Relaxed point defects in Be2SiGeP4 (I-42m)

Each is one defect in a periodic cell, named by the atoms that it adds and removes. Nearby atoms may have rearranged, and its site needn't be the most stable one. Unless it was free, the lattice is the bulk crystal's, which may come from another functional.

One interstitial H atom (Be12Ge6HP24Si6, charge +1), loosely relaxed in r2SCAN+rVV10:
49
Lattice="2.5694 -7.7082 -5.1324 2.5694 7.7082 -5.1324 7.7082 -2.5694 5.1324" pbc="T T T"
Be 5.132 -2.537 -7.704
H 7.346 0.452 -6.554
P 6.45 -3.782 -6.549
P 3.813 -1.282 -6.543
P 8.986 -1.302 -6.534
P 3.854 3.809 -6.546
P 6.347 1.454 -6.366
Ge 5.125 -5.101 -5.174
Si 7.695 -2.538 -5.145
Ge 5.047 0.002 -5.055
P 6.48 -6.39 -3.788
P 3.835 -3.78 -3.771
P 11.579 -1.298 -3.768
P 3.789 6.467 -3.79
P 8.952 -3.776 -3.75
P 6.458 -1.283 -3.742
P 8.967 1.346 -3.736
P 3.783 1.37 -3.703
P 6.44 3.896 -3.71
Be 5.303 -7.846 -2.83
Be 2.576 -5.114 -2.67
Be 7.71 -5.096 -2.564
Be 5.137 -2.538 -2.57
Be 10.268 -2.529 -2.573
Be 2.549 0.029 -2.557
Be 7.71 0.035 -2.57
Be 5.137 2.609 -2.561
P 9.027 -6.355 -1.42
P 6.387 -3.847 -1.399
P 3.885 -1.216 -1.413
P 9.021 -1.219 -1.408
P 1.235 1.288 -1.419
P 6.399 1.293 -1.418
P 9.036 3.9 -1.422
Ge 7.714 -7.656 -0.02
Si 10.267 -5.103 -0.017
Ge 2.575 -2.546 -0.035
Ge 7.713 -2.532 -0.006
Si 5.155 0.037 -0.034
Si 10.269 0.03 -0.009
Ge 7.699 2.615 -0.015
Si 5.172 -5.021 0.08
P 9.027 -3.856 1.383
P 6.394 -1.207 1.372
P 9.022 1.3 1.37
Be 7.709 0.043 2.541
Be 7.735 -5.124 2.557
Be 5.172 -2.533 2.555
Si 7.693 -2.529 5.094

One interstitial H atom (Be12Ge6HP24Si6, charge -1), loosely relaxed in r2SCAN+rVV10:
49
Lattice="2.5694 -7.7082 -5.1324 2.5694 7.7082 -5.1324 7.7082 -2.5694 5.1324" pbc="T T T"
Be 5.13 -2.589 -7.675
Be 7.698 -0.022 -7.688
Be 5.095 2.58 -7.687
P 6.448 -3.817 -6.498
P 3.806 -1.31 -6.526
P 8.953 -1.31 -6.502
P 6.439 1.322 -6.528
P 3.805 3.838 -6.504
Ge 5.098 -5.169 -5.14
Si 7.698 -2.562 -5.12
Ge 5.13 0.014 -5.129
Ge 10.24 0.018 -5.1
Si 7.692 2.573 -5.117
Ge 5.134 5.132 -5.102
Si 2.777 -7.468 -4.93
H 3.696 -6.545 -4.071
P 6.44 -6.474 -3.741
P 3.791 -3.817 -3.746
P 8.938 -3.822 -3.728
P 6.443 -1.309 -3.729
P 11.492 -1.265 -3.678
P 3.821 1.33 -3.732
P 8.946 1.35 -3.713
P 6.469 3.828 -3.719
P 3.845 6.393 -3.689
Be 7.689 -5.15 -2.566
Be 5.117 -2.568 -2.566
Be 2.575 0 -2.591
Be 7.696 0.016 -2.55
Be 10.23 -2.563 -2.542
Be 5.136 2.588 -2.547
Be 10.25 2.62 -2.505
Be 7.729 5.135 -2.506
P 1.269 1.283 -1.499
P 9.005 -6.398 -1.387
P 6.371 -3.888 -1.394
P 3.872 -1.251 -1.389
P 8.998 -1.247 -1.367
P 6.396 1.279 -1.38
P 9.104 3.995 -1.298
Si 10.258 -5.131 0
Ge 7.677 -2.566 0.019
Si 5.132 0.013 0.004
Si 10.261 0.014 0.02
Ge 7.738 2.638 -0.02
P 9.01 -3.885 1.398
P 6.358 -1.247 1.401
P 8.998 1.274 1.393
Be 7.685 0.02 2.538
